Relaxed structures: I4/mmm WSi2(001) on Cmcm Hf3AlN(001)

13 cells of WSi2(001) on 7 of Hf3AlN(001), with [310] along [5-10]; the film is strained by −0.8% and −1.3% in the plane and +0.6% along its normal. The learned potential PET-MAD placed the film on the substrate, for up to three pairs of terminations. DFT then relaxed up to 6 Å on each side of the interface, with the rest of the substrate held and the rest of the film rigid, and the same atoms of each slab alone.

The interface (21 Al, 63 Hf, 21 N, 78 Si and 39 W atoms), relaxed in r2SCAN+rVV10:
222
Lattice="-8.237 5.6627 0 -6.5896 -11.3254 0 0 0 38.4" pbc="T T F"
Al -9.883 -8.538 7.3
Al -6.588 -8.538 7.3
Al -11.53 -2.875 7.3
Al -8.236 -2.876 7.3
Al -4.941 -2.876 7.3
Al -9.883 2.787 7.3
Al -6.588 2.787 7.3
Hf -11.533 -6.16 7.542
Hf -8.238 -6.16 7.542
Hf -4.944 -6.16 7.542
Hf -9.886 -0.498 7.542
Hf -6.591 -0.498 7.542
Hf -3.296 -0.497 7.542
Hf -8.238 5.165 7.542
Hf -8.238 -9.866 9.266
Hf -13.18 -4.203 9.266
Hf -9.886 -4.203 9.266
Hf -6.591 -4.203 9.266
Hf -3.296 -4.203 9.266
Hf -8.238 1.46 9.266
Hf -4.943 1.46 9.266
N -11.533 -5.676 9.67
N -8.238 -5.676 9.67
N -4.943 -5.676 9.67
N -9.885 -0.014 9.67
N -6.59 -0.014 9.67
N -3.296 -0.014 9.67
N -8.238 5.649 9.67
Hf -9.886 -7.131 10.005
Hf -6.591 -7.131 10.005
Hf -11.533 -1.468 10.005
Hf -8.238 -1.469 10.005
Hf -4.943 -1.469 10.005
Hf -1.648 -1.468 10.005
Hf -6.591 4.194 10.005
Hf -6.589 -10.854 11.841
Hf -11.531 -5.191 11.841
Hf -8.236 -5.191 11.841
Hf -4.942 -5.191 11.841
Hf -9.884 0.471 11.841
Hf -6.589 0.471 11.841
Hf -3.294 0.471 11.841
Al -8.236 -8.543 11.852
Al -13.178 -2.88 11.852
Al -9.883 -2.88 11.852
Al -6.588 -2.88 11.852
Al -3.294 -2.88 11.852
Al -8.236 2.783 11.852
Al -4.941 2.783 11.852
Hf -9.884 -7.118 13.678
Hf -6.59 -7.118 13.678
Hf -11.532 -1.456 13.678
Hf -8.237 -1.456 13.678
Hf -4.942 -1.456 13.678
Hf -1.647 -1.456 13.678
Hf -6.59 4.207 13.678
N -11.532 -5.663 14.05
N -8.237 -5.663 14.05
N -4.942 -5.663 14.05
N -9.884 0 14.05
N -6.59 0 14.05
N -3.295 0 14.05
N 0 0 14.05
Hf -8.247 -9.868 14.435
Hf -13.176 -4.201 14.441
Hf -9.871 -4.198 14.429
Hf -6.596 -4.208 14.43
Hf -3.302 -4.21 14.431
Hf -8.228 1.469 14.438
Hf -4.935 1.457 14.405
Hf -4.981 -6.166 16.237
Hf -11.486 -6.135 16.222
Hf -9.832 -0.505 16.212
Hf -3.316 -0.492 16.25
Hf -8.264 5.118 16.185
Al -9.891 -8.474 16.309
Al -6.616 -8.452 16.266
Hf -8.246 -6.115 16.331
Al -11.499 -2.823 16.297
Al -4.97 -2.819 16.324
Al -1.665 -2.825 16.282
Hf -6.587 -0.449 16.311
Al -6.526 2.802 16.334
Al -8.194 -2.872 16.39
Hf -13.186 -4.219 18.13
Hf -8.199 -9.879 18.173
Hf -3.256 -4.205 18.223
N -0.023 -0.014 18.242
Hf -8.239 1.482 18.179
N -11.668 -5.708 18.305
N -4.929 -5.644 18.281
N -9.96 -0.055 18.273
N -3.278 0.09 18.294
Hf -9.918 -4.167 18.408
Hf -6.52 -4.237 18.406
Hf -4.899 1.48 18.42
N -6.528 -0.005 18.748
N -8.224 -5.717 18.751
Hf -11.572 -1.419 18.776
Hf -1.676 -1.445 18.818
Hf -6.684 4.251 18.804
Hf -6.535 -7.221 18.902
Hf -10.017 -7.095 18.873
Hf -4.839 -1.521 18.926
Hf -8.322 -1.363 18.88
Si -6.121 -9.661 20.554
Si -8.85 -8.896 20.619
Si -4.297 -3.669 20.631
Si -6.359 0.12 20.645
Si -9.274 1.144 20.645
Si -8.137 -5.805 20.665
Si -10.939 -5.038 20.734
Si -6.959 -2.822 20.684
Si -10.073 -2.182 20.741
Si -5.205 3.133 20.686
Si -3.232 -0.674 20.837
Si -8.371 4.008 20.829
Si -4.942 -6.8 20.864
W -13.023 -6.083 21.913
W -11.248 0.019 21.928
W -9.94 -7.01 21.998
W -6.108 -4.826 21.995
W -12.112 -3.114 22.033
W -8.188 -0.931 21.992
W -1.272 0.436 21.955
W -4.323 1.252 22.029
W -7.279 2.121 22.018
W -6.946 -7.841 22.063
W -9.063 -3.963 22.098
W -2.14 -2.661 22.065
W -5.16 -1.774 22.078
Si -5.876 -9.828 23.26
Si -8.916 -8.977 23.29
Si -4.971 -6.779 23.316
Si -8.014 -5.926 23.338
Si -11.034 -5.047 23.305
Si -4.103 -3.753 23.292
Si -7.13 -2.859 23.322
Si -10.193 -1.966 23.292
Si -3.203 -0.691 23.328
Si -6.234 0.179 23.324
Si -9.263 1.053 23.274
Si -5.359 3.266 23.273
Si -8.406 4.123 23.294
Si -6.939 -7.881 24.618
Si -9.98 -7.008 24.619
Si -13.022 -6.123 24.592
Si -6.053 -4.817 24.615
Si -9.095 -3.947 24.626
Si -12.134 -3.086 24.603
Si -2.121 -2.653 24.607
Si -5.164 -1.779 24.631
Si -8.207 -0.903 24.611
Si -11.239 -0.023 24.596
Si -1.232 0.414 24.601
Si -4.287 1.284 24.606
Si -7.315 2.145 24.602
W -5.862 -9.832 25.933
W -8.903 -8.96 25.933
W -4.975 -6.782 25.933
W -8.016 -5.911 25.933
W -11.058 -5.04 25.933
W -4.088 -3.733 25.933
W -7.129 -2.862 25.933
W -10.171 -1.991 25.933
W -3.201 -0.684 25.933
W -6.242 0.187 25.933
W -9.284 1.058 25.933
W -5.355 3.236 25.933
W -8.396 4.107 25.933
Si -6.938 -7.873 27.233
Si -9.979 -7.001 27.233
Si -13.02 -6.13 27.233
Si -6.05 -4.823 27.233
Si -9.092 -3.952 27.233
Si -12.133 -3.081 27.233
Si -2.122 -2.646 27.233
Si -5.163 -1.774 27.233
Si -8.205 -0.903 27.233
Si -11.246 -0.032 27.233
Si -1.235 0.404 27.233
Si -4.276 1.275 27.233
Si -7.318 2.146 27.233
Si -5.859 -9.834 28.545
Si -8.9 -8.963 28.545
Si -4.971 -6.785 28.545
Si -8.013 -5.914 28.545
Si -11.054 -5.043 28.545
Si -4.084 -3.736 28.545
Si -7.126 -2.865 28.545
Si -10.167 -1.994 28.545
Si -3.197 -0.687 28.545
Si -6.239 0.184 28.545
Si -9.28 1.056 28.545
Si -5.352 3.233 28.545
Si -8.393 4.105 28.545
W -6.936 -7.873 29.794
W -9.978 -7.002 29.794
W -13.019 -6.131 29.794
W -6.049 -4.824 29.794
W -9.091 -3.953 29.794
W -12.132 -3.082 29.794
W -2.121 -2.646 29.794
W -5.162 -1.775 29.794
W -8.204 -0.904 29.794
W -11.245 -0.033 29.794
W -1.234 0.403 29.794
W -4.275 1.274 29.794
W -7.316 2.145 29.794
Si -5.856 -9.832 31.098
Si -8.897 -8.961 31.098
Si -4.969 -6.783 31.098
Si -8.01 -5.912 31.098
Si -11.052 -5.041 31.098
Si -4.082 -3.734 31.098
Si -7.123 -2.863 31.098
Si -10.165 -1.992 31.098
Si -3.195 -0.685 31.098
Si -6.236 0.186 31.098
Si -9.277 1.057 31.098
Si -5.349 3.236 31.098
Si -8.39 4.107 31.098

The strained slab of I4/mmm WSi2(001) alone (78 Si and 39 W atoms), relaxed in r2SCAN+rVV10:
117
Lattice="-8.237 5.6627 0 -6.5896 -11.3254 0 0 0 24" pbc="T T F"
Si -5.869 -9.824 6.83
Si -8.91 -8.952 6.83
Si -4.982 -6.774 6.83
Si -8.023 -5.903 6.83
Si -11.065 -5.032 6.83
Si -4.095 -3.725 6.83
Si -7.136 -2.854 6.83
Si -10.178 -1.983 6.83
Si -3.208 -0.676 6.83
Si -6.249 0.195 6.83
Si -9.291 1.066 6.83
Si -5.362 3.244 6.83
Si -8.403 4.115 6.83
W -6.946 -7.863 8.108
W -9.988 -6.992 8.108
W -13.029 -6.121 8.108
W -6.059 -4.814 8.108
W -9.101 -3.943 8.108
W -12.142 -3.072 8.108
W -2.131 -2.636 8.108
W -5.172 -1.765 8.108
W -8.213 -0.894 8.108
W -11.255 -0.023 8.108
W -1.244 0.413 8.108
W -4.285 1.284 8.108
W -7.326 2.155 8.108
Si -5.869 -9.823 9.38
Si -8.911 -8.952 9.38
Si -4.982 -6.774 9.38
Si -8.024 -5.903 9.38
Si -11.065 -5.032 9.38
Si -4.095 -3.725 9.38
Si -7.136 -2.854 9.38
Si -10.178 -1.983 9.38
Si -3.208 -0.676 9.38
Si -6.249 0.195 9.38
Si -9.291 1.066 9.38
Si -5.362 3.244 9.38
Si -8.404 4.115 9.38
Si -6.947 -7.863 10.676
Si -9.988 -6.992 10.676
Si -13.03 -6.12 10.676
Si -6.06 -4.814 10.676
Si -9.101 -3.942 10.676
Si -12.143 -3.071 10.676
Si -2.131 -2.636 10.676
Si -5.173 -1.764 10.676
Si -8.214 -0.893 10.676
Si -11.256 -0.022 10.676
Si -1.244 0.413 10.676
Si -4.286 1.285 10.676
Si -7.327 2.156 10.676
W -5.87 -9.823 12
W -8.911 -8.951 12
W -4.983 -6.774 12
W -8.024 -5.902 12
W -11.066 -5.031 12
W -4.096 -3.724 12
W -7.137 -2.853 12
W -10.179 -1.982 12
W -3.209 -0.675 12
W -6.25 0.196 12
W -9.291 1.067 12
W -5.363 3.245 12
W -8.404 4.116 12
Si -6.946 -7.864 13.299
Si -9.987 -6.992 13.299
Si -13.028 -6.121 13.299
Si -6.059 -4.815 13.299
Si -9.1 -3.943 13.299
Si -12.141 -3.072 13.299
Si -2.13 -2.637 13.299
Si -5.171 -1.765 13.299
Si -8.213 -0.894 13.299
Si -11.254 -0.023 13.299
Si -1.243 0.412 13.299
Si -4.284 1.284 13.299
Si -7.326 2.155 13.299
Si -5.867 -9.825 14.611
Si -8.908 -8.954 14.611
Si -4.979 -6.776 14.611
Si -8.021 -5.905 14.611
Si -11.062 -5.034 14.611
Si -4.093 -3.727 14.611
Si -7.134 -2.856 14.611
Si -10.175 -1.985 14.611
Si -3.205 -0.678 14.611
Si -6.247 0.193 14.611
Si -9.288 1.064 14.611
Si -5.36 3.242 14.611
Si -8.401 4.114 14.611
W -6.944 -7.864 15.86
W -9.986 -6.993 15.86
W -13.027 -6.122 15.86
W -6.057 -4.815 15.86
W -9.099 -3.944 15.86
W -12.14 -3.073 15.86
W -2.129 -2.637 15.86
W -5.17 -1.766 15.86
W -8.211 -0.895 15.86
W -11.253 -0.024 15.86
W -1.242 0.412 15.86
W -4.283 1.283 15.86
W -7.324 2.154 15.86
Si -5.864 -9.823 17.164
Si -8.905 -8.952 17.164
Si -4.977 -6.774 17.164
Si -8.018 -5.903 17.164
Si -11.06 -5.032 17.164
Si -4.09 -3.725 17.164
Si -7.131 -2.854 17.164
Si -10.172 -1.983 17.164
Si -3.203 -0.676 17.164
Si -6.244 0.195 17.164
Si -9.286 1.066 17.164
Si -5.357 3.244 17.164
Si -8.398 4.116 17.164

The interface (21 Al, 63 Hf, 21 N, 78 Si and 39 W atoms), relaxed in r2SCAN+rVV10:
222
Lattice="-8.237 5.6627 0 -6.5896 -11.3254 0 0 0 38.4" pbc="T T F"
Hf -9.882 -7.142 7.391
Hf -6.587 -7.142 7.391
Hf -11.529 -1.48 7.391
Hf -8.234 -1.48 7.391
Hf -4.939 -1.48 7.391
Hf -1.645 -1.48 7.391
Hf -6.587 4.183 7.391
N -11.534 -5.727 7.55
N -8.239 -5.727 7.55
N -4.944 -5.727 7.55
N -9.887 -0.064 7.55
N -6.592 -0.064 7.55
N -3.297 -0.064 7.55
N -8.239 5.598 7.55
Hf -8.24 -9.894 7.997
Hf -13.182 -4.231 7.997
Hf -9.887 -4.231 7.997
Hf -6.592 -4.231 7.997
Hf -3.297 -4.231 7.997
Hf -8.24 1.432 7.997
Hf -4.945 1.432 7.997
Al -9.878 -8.481 9.86
Al -6.583 -8.481 9.86
Hf -11.53 -6.126 9.88
Hf -8.235 -6.126 9.88
Hf -4.94 -6.126 9.88
Al -11.525 -2.818 9.86
Al -8.23 -2.818 9.86
Al -4.936 -2.818 9.86
Al -1.641 -2.818 9.86
Hf -9.882 -0.463 9.88
Hf -6.588 -0.463 9.88
Hf -3.293 -0.463 9.88
Al -6.583 2.844 9.86
Hf -8.235 5.199 9.88
Hf -8.238 -9.863 11.731
Hf -13.18 -4.2 11.731
Hf -9.885 -4.2 11.731
Hf -6.59 -4.2 11.731
Hf -3.295 -4.2 11.731
Hf -8.238 1.463 11.731
Hf -4.943 1.463 11.731
N -11.532 -5.663 12.082
N -8.237 -5.663 12.082
N -4.942 -5.663 12.082
N -9.884 0 12.082
N -6.59 0 12.082
N -3.295 0 12.082
N 0 0 12.082
Hf -9.884 -7.118 12.453
Hf -6.59 -7.118 12.453
Hf -11.532 -1.456 12.453
Hf -8.237 -1.456 12.453
Hf -4.942 -1.456 12.453
Hf -1.647 -1.456 12.453
Hf -6.59 4.207 12.453
Hf -6.585 -10.877 14.315
Al -8.222 -8.541 14.29
Hf -11.547 -5.194 14.301
Hf -8.237 -5.17 14.277
Hf -4.928 -5.191 14.301
Al -13.197 -2.884 14.324
Al -9.892 -2.853 14.285
Al -6.568 -2.867 14.277
Al -3.275 -2.881 14.329
Hf -9.875 0.462 14.322
Hf -6.606 0.483 14.292
Hf -3.285 0.471 14.288
Al -8.258 2.798 14.341
Al -4.948 2.811 14.277
Hf -9.895 -7.128 16.144
Hf -6.616 -7.128 16.171
Hf -11.541 -1.514 16.223
Hf -8.215 -1.484 16.168
Hf -4.947 -1.466 16.155
Hf -1.659 -1.498 16.272
Hf -6.596 4.161 16.261
N -8.239 -5.675 16.438
N -11.548 -5.706 16.514
N -4.926 -5.693 16.474
N -9.87 -0.06 16.51
N -6.597 -0.021 16.5
N -3.283 -0.012 16.455
N -8.228 5.62 16.507
Hf -4.953 1.453 16.745
Hf -8.19 -9.869 16.821
Hf -9.92 -4.214 16.764
Hf -6.55 -4.193 16.793
Hf -13.168 -4.22 16.937
Hf -8.231 1.45 16.946
Hf -3.237 -4.234 16.967
Hf -8.355 -5.995 18.638
Al -9.806 -8.56 18.658
Hf -5.043 -6.084 18.678
Al -8.264 -3.083 18.726
Al -4.728 -2.786 18.701
Hf -6.575 -0.667 18.695
Hf -9.878 -0.621 18.686
Hf -3.43 -0.229 18.683
Al -6.51 -8.426 18.755
Hf -11.523 -6.272 18.752
Hf -8.331 5.264 18.769
Al -11.373 -3.048 18.926
Al -1.652 -2.798 18.982
Al -6.308 2.409 18.994
Si -3.228 -4.552 20.036
Si -13.072 -4.452 20.433
Si -8.226 0.958 20.479
Si -7.894 -9.233 20.552
Si -9.991 -5.061 20.614
Si -6.207 -2.869 20.62
Si -10.971 -8.118 20.72
Si -6.844 -5.999 20.685
Si -9.052 -2.037 20.742
Si -11.937 -1.277 20.684
Si -1.997 -0.79 20.712
Si -5.143 0.221 20.686
Si -7.079 4.086 20.692
W -5.792 -7.997 21.823
W -6.692 -10.996 21.946
W -8.845 -7.081 21.92
W -4.938 -4.88 21.87
W -8.017 -4.025 21.895
W -4.05 -1.82 21.894
W -10.122 -0.1 21.918
W -3.191 1.221 21.899
W -6.24 2.071 21.947
W -9.173 2.943 21.878
W -11.883 -6.197 21.999
W -11.037 -3.195 21.952
W -7.093 -0.946 21.962
Si -2.943 -3.755 23.111
Si -7.767 -9.021 23.18
Si -10.815 -8.169 23.241
Si -6.893 -6.006 23.181
Si -9.926 -5.144 23.222
Si -12.977 -4.239 23.209
Si -5.999 -2.927 23.191
Si -9.067 -2.07 23.236
Si -12.112 -1.188 23.198
Si -2.093 -0.767 23.202
Si -5.125 0.072 23.218
Si -8.178 0.99 23.207
Si -7.302 4.026 23.235
Si -6.709 -10.99 24.52
Si -5.818 -7.955 24.499
Si -8.852 -7.079 24.501
Si -11.907 -6.201 24.538
Si -4.919 -4.885 24.497
Si -7.966 -4.028 24.51
Si -11.02 -3.162 24.517
Si -4.041 -1.858 24.49
Si -7.094 -0.972 24.517
Si -10.141 -0.09 24.514
Si -3.152 1.197 24.511
Si -6.2 2.066 24.524
Si -9.248 2.935 24.501
W -7.784 -9.034 25.835
W -10.826 -8.163 25.835
W -6.897 -5.985 25.835
W -9.939 -5.114 25.835
W -12.98 -4.243 25.835
W -2.969 -3.807 25.835
W -6.01 -2.936 25.835
W -9.052 -2.065 25.835
W -12.093 -1.194 25.835
W -2.082 -0.758 25.835
W -5.123 0.113 25.835
W -8.164 0.984 25.835
W -7.277 4.033 25.835
Si -6.706 -10.996 27.134
Si -5.818 -7.947 27.134
Si -8.86 -7.075 27.134
Si -11.901 -6.204 27.134
Si -4.931 -4.898 27.134
Si -7.973 -4.026 27.134
Si -11.014 -3.155 27.134
Si -4.044 -1.848 27.134
Si -7.086 -0.977 27.134
Si -10.127 -0.106 27.134
Si -3.157 1.201 27.134
Si -6.199 2.072 27.134
Si -9.24 2.943 27.134
Si -7.781 -9.037 28.447
Si -10.822 -8.166 28.447
Si -6.894 -5.988 28.447
Si -9.935 -5.117 28.447
Si -12.976 -4.246 28.447
Si -2.965 -3.81 28.447
Si -6.007 -2.939 28.447
Si -9.048 -2.068 28.447
Si -12.089 -1.197 28.447
Si -2.078 -0.761 28.447
Si -5.12 0.11 28.447
Si -8.161 0.981 28.447
Si -7.274 4.031 28.447
W -6.704 -10.996 29.695
W -5.817 -7.947 29.695
W -8.859 -7.076 29.695
W -11.9 -6.205 29.695
W -4.93 -4.898 29.695
W -7.971 -4.027 29.695
W -11.013 -3.156 29.695
W -4.043 -1.849 29.695
W -7.085 -0.978 29.695
W -10.126 -0.107 29.695
W -3.156 1.2 29.695
W -6.197 2.071 29.695
W -9.239 2.943 29.695
Si -7.778 -9.035 31
Si -10.82 -8.164 31
Si -6.891 -5.986 31
Si -9.932 -5.115 31
Si -12.974 -4.244 31
Si -2.963 -3.808 31
Si -6.004 -2.937 31
Si -9.046 -2.066 31
Si -12.087 -1.194 31
Si -2.076 -0.759 31
Si -5.117 0.112 31
Si -8.158 0.983 31
Si -7.271 4.033 31
